Relaxed crystal structures

Si2ON2 (I4/m), relaxed in r2SCAN:
{"group": "I4/m", "cell": {"a": 13.384, "c": 2.889}, "sites": [["Si", "8h", 0.2348, 0.109, 0], ["Si", "8h", 0.0894, 0.246, 0.5], ["N", "8h", 0.177, 0.1504, 0.5], ["N", "8h", 0.0195, 0.2382, 0], ["O", "8h", 0.3501, 0.1484, 0]]}

SiNH (Pca21), relaxed in r2SCAN:
{"group": "Pca2_1", "cell": {"a": 5.565, "b": 5.225, "c": 4.883}, "sites": [["Si", "4a", 0.3971, 0.8771, 0.2815], ["N", "4a", 0.3721, 0.9569, 0.6239], ["H", "4a", 0.4335, 0.5983, 0.2482]]}

Si3ON3H (Pm), relaxed in r2SCAN:
{"group": "Pm", "cell": {"a": 6.722, "b": 2.889, "c": 11.191, "beta": 95.62}, "sites": [["Si", "1a", 0.8217, 0, 0.9105], ["Si", "1b", 0.0527, 0.5, 0.7303], ["Si", "1a", 0.9518, 0, 0.4928], ["Si", "1b", 0.2239, 0.5, 0.3328], ["Si", "1a", 0.18, 0, 0.0933], ["Si", "1b", 0.4288, 0.5, 0.9224], ["N", "1b", 0.8827, 0.5, 0.8373], ["N", "1a", 0.0218, 0, 0.6466], ["N", "1b", 0.0417, 0.5, 0.4323], ["N", "1a", 0.2007, 0, 0.2475], ["N", "1b", 0.2873, 0.5, 0.0435], ["N", "1a", 0.5693, 0, 0.9251], ["O", "1a", 0.9425, 0, 0.0446], ["O", "1b", 0.2764, 0.5, 0.8002], ["H", "1a", 0.7313, 0, 0.473], ["H", "1b", 0.4218, 0.5, 0.4033]]}

SiNH (Pmn21), relaxed in r2SCAN:
{"group": "Pmn2_1", "cell": {"a": 2.886, "b": 4.959, "c": 4.807}, "sites": [["Si", "2a", 0, 0.1207, 0], ["N", "2a", 0, 0.9726, 0.6729], ["H", "2a", 0, 0.4173, 0.9632]]}

Si3ON3H (P21), relaxed in r2SCAN:
{"group": "P2_1", "cell": {"a": 7.901, "b": 4.864, "c": 5.192, "beta": 109.3}, "sites": [["Si", "2a", 0.7994, 0.0008, 0.2284], ["Si", "2a", 0.9807, 0.5, 0.1522], ["Si", "2a", 0.5857, 0.5031, 0.1578], ["N", "2a", 0.7841, 0.3463, 0.1565], ["N", "2a", 0.9505, 0.8484, 0.096], ["N", "2a", 0.5923, 0.8501, 0.0899], ["O", "2a", 0.8656, 0.9361, 0.5541], ["H", "2a", 0.5695, 0.4608, 0.4305]]}

Si7O2N7H3 (P1), relaxed in r2SCAN:
{"group": "P1", "cell": {"a": 6.904, "b": 7.81, "c": 4.868, "alpha": 90.13, "beta": 69.33, "gamma": 81.99}, "sites": [["Si", "1a", 0, 0, 0], ["Si", "1a", 0.1829, 0.8386, 0.41], ["Si", "1a", 0.1283, 0.6222, 0.9497], ["Si", "1a", 0.3774, 0.4711, 0.324], ["Si", "1a", 0.3297, 0.2565, 0.8322], ["Si", "1a", 0.5191, 0.092, 0.2385], ["Si", "1a", 0.7853, 0.1194, 0.6139], ["N", "1a", 0.9718, 0.9674, 0.3591], ["N", "1a", 0.1328, 0.8169, 0.7793], ["N", "1a", 0.2238, 0.6387, 0.2334], ["N", "1a", 0.2819, 0.4562, 0.7035], ["N", "1a", 0.3782, 0.2746, 0.1531], ["N", "1a", 0.5459, 0.1366, 0.5683], ["N", "1a", 0.761, 0.0564, 0.9641], ["O", "1a", 0.1305, 0.1578, 0.8712], ["O", "1a", 0.3916, 0.9302, 0.2575], ["H", "1a", 0.9105, 0.5873, 0.0788], ["H", "1a", 0.5951, 0.5065, 0.2353], ["H", "1a", 0.8573, 0.2904, 0.5685]]}

Si7O2N7H3 (P1), relaxed in r2SCAN:
{"group": "P1", "cell": {"a": 6.936, "b": 7.929, "c": 4.863, "alpha": 90.16, "beta": 69.36, "gamma": 75.65}, "sites": [["Si", "1a", 0, 0, 0], ["Si", "1a", 0.2059, 0.8383, 0.3965], ["Si", "1a", 0.3164, 0.6273, 0.8416], ["Si", "1a", 0.1917, 0.4601, 0.4039], ["Si", "1a", 0.2953, 0.2483, 0.8492], ["Si", "1a", 0.5068, 0.0829, 0.2454], ["Si", "1a", 0.7611, 0.1137, 0.6275], ["N", "1a", 0.9797, 0.9737, 0.3578], ["N", "1a", 0.167, 0.8185, 0.7627], ["N", "1a", 0.2626, 0.6347, 0.2177], ["N", "1a", 0.2448, 0.4525, 0.727], ["N", "1a", 0.3364, 0.266, 0.1758], ["N", "1a", 0.5234, 0.1137, 0.5855], ["N", "1a", 0.7534, 0.0496, 0.9707], ["O", "1a", 0.0971, 0.166, 0.8765], ["O", "1a", 0.4077, 0.9183, 0.2287], ["H", "1a", 0.5445, 0.6138, 0.6763], ["H", "1a", 0.9626, 0.4804, 0.4694], ["H", "1a", 0.7827, 0.2939, 0.6072]]}

Si7O2N7H3 (P1), relaxed in r2SCAN:
{"group": "P1", "cell": {"a": 9.716, "b": 5.205, "c": 4.864, "alpha": 90.58, "beta": 75.53, "gamma": 72.87}, "sites": [["Si", "1a", 0, 0, 0], ["Si", "1a", 0.1528, 0.0794, 0.4235], ["Si", "1a", 0.3207, 0.0567, 0.8455], ["Si", "1a", 0.4786, 0.7484, 0.2722], ["Si", "1a", 0.6416, 0.8769, 0.6968], ["Si", "1a", 0.8124, 0.6159, 0.0921], ["Si", "1a", 0.9694, 0.6923, 0.5107], ["N", "1a", 0.0316, 0.9346, 0.3289], ["N", "1a", 0.1646, 0.0098, 0.7619], ["N", "1a", 0.3258, 0.9654, 0.184], ["N", "1a", 0.4831, 0.8668, 0.6036], ["N", "1a", 0.6414, 0.7423, 0.023], ["N", "1a", 0.8024, 0.6985, 0.4411], ["N", "1a", 0.9374, 0.7563, 0.873], ["O", "1a", 0.8737, 0.2905, 0.0168], ["O", "1a", 0.0914, 0.4006, 0.3892], ["H", "1a", 0.3094, 0.3461, 0.8331], ["H", "1a", 0.4645, 0.4733, 0.2889], ["H", "1a", 0.6384, 0.162, 0.7315]]}

Si3ON3F (Pm), relaxed in r2SCAN:
{"group": "Pm", "cell": {"a": 6.713, "b": 2.891, "c": 11.377, "beta": 90.82}, "sites": [["Si", "1a", 0.8217, 0, 0.9105], ["Si", "1b", 0.0774, 0.5, 0.7336], ["Si", "1a", 0.9667, 0, 0.5087], ["Si", "1b", 0.1927, 0.5, 0.3191], ["Si", "1a", 0.1543, 0, 0.0879], ["Si", "1b", 0.4272, 0.5, 0.9205], ["N", "1b", 0.8939, 0.5, 0.8395], ["N", "1a", 0.0551, 0, 0.6517], ["N", "1b", 0.0398, 0.5, 0.4393], ["N", "1a", 0.1577, 0, 0.2394], ["N", "1b", 0.2678, 0.5, 0.0389], ["N", "1a", 0.5669, 0, 0.9238], ["O", "1a", 0.9227, 0, 0.0423], ["O", "1b", 0.2921, 0.5, 0.8007], ["F", "1a", 0.7316, 0, 0.515], ["F", "1b", 0.415, 0.5, 0.3674]]}

Si2BON3 (Ima2), relaxed in r2SCAN:
{"group": "Ima2", "cell": {"a": 9.968, "b": 7.726, "c": 4.704}, "sites": [["Si", "8c", 0.0925, 0.1497, 0], ["N", "8c", 0.0565, 0.1475, 0.3573], ["B", "4a", 0, 0, 0.5089], ["N", "4a", 0, 0, 0.8181], ["O", "4b", 0.25, 0.1092, 0.9385]]}

Si3ON3H (Cc), relaxed in r2SCAN:
{"group": "Cc", "cell": {"a": 11.191, "b": 8.038, "c": 4.888, "beta": 116.07}, "sites": [["Si", "4a", 0, 0.0965, 0], ["Si", "4a", 0.9585, 0.2853, 0.4644], ["Si", "4a", 0.8109, 0.3966, 0.8055], ["N", "4a", 0.969, 0.0932, 0.3139], ["N", "4a", 0.9101, 0.2501, 0.7517], ["N", "4a", 0.8456, 0.413, 0.1843], ["O", "4a", 0.1553, 0.144, 0.0927], ["H", "4a", 0.0899, 0.3682, 0.5914]]}

Si7O2N7H3 (P1), relaxed in PBEsol:
{"group": "P1", "cell": {"a": 6.914, "b": 7.838, "c": 4.878, "alpha": 90.16, "beta": 69.35, "gamma": 81.98}, "sites": [["Si", "1a", 0, 0, 0], ["Si", "1a", 0.1829, 0.8386, 0.4101], ["Si", "1a", 0.1266, 0.6224, 0.9513], ["Si", "1a", 0.3784, 0.4711, 0.3242], ["Si", "1a", 0.3292, 0.257, 0.8319], ["Si", "1a", 0.5186, 0.0924, 0.2384], ["Si", "1a", 0.7859, 0.1206, 0.6138], ["N", "1a", 0.9713, 0.967, 0.3595], ["N", "1a", 0.133, 0.8168, 0.7798], ["N", "1a", 0.2239, 0.6386, 0.2338], ["N", "1a", 0.281, 0.4568, 0.7042], ["N", "1a", 0.3772, 0.2748, 0.1536], ["N", "1a", 0.5459, 0.1376, 0.5681], ["N", "1a", 0.7607, 0.0565, 0.9641], ["O", "1a", 0.1291, 0.1587, 0.8691], ["O", "1a", 0.3926, 0.9294, 0.2563], ["H", "1a", 0.9067, 0.5875, 0.082], ["H", "1a", 0.5982, 0.5062, 0.2353], ["H", "1a", 0.8597, 0.2918, 0.5673]]}

Si3N4 (P63/m), relaxed in PBEsol:
{"group": "P6_3/m", "cell": {"a": 7.625, "c": 2.911}, "sites": [["Si", "6h", 0.174, 0.7676, 0.25], ["N", "6h", 0.33, 0.0296, 0.25], ["N", "2c", "1/3", "2/3", 0.25]]}
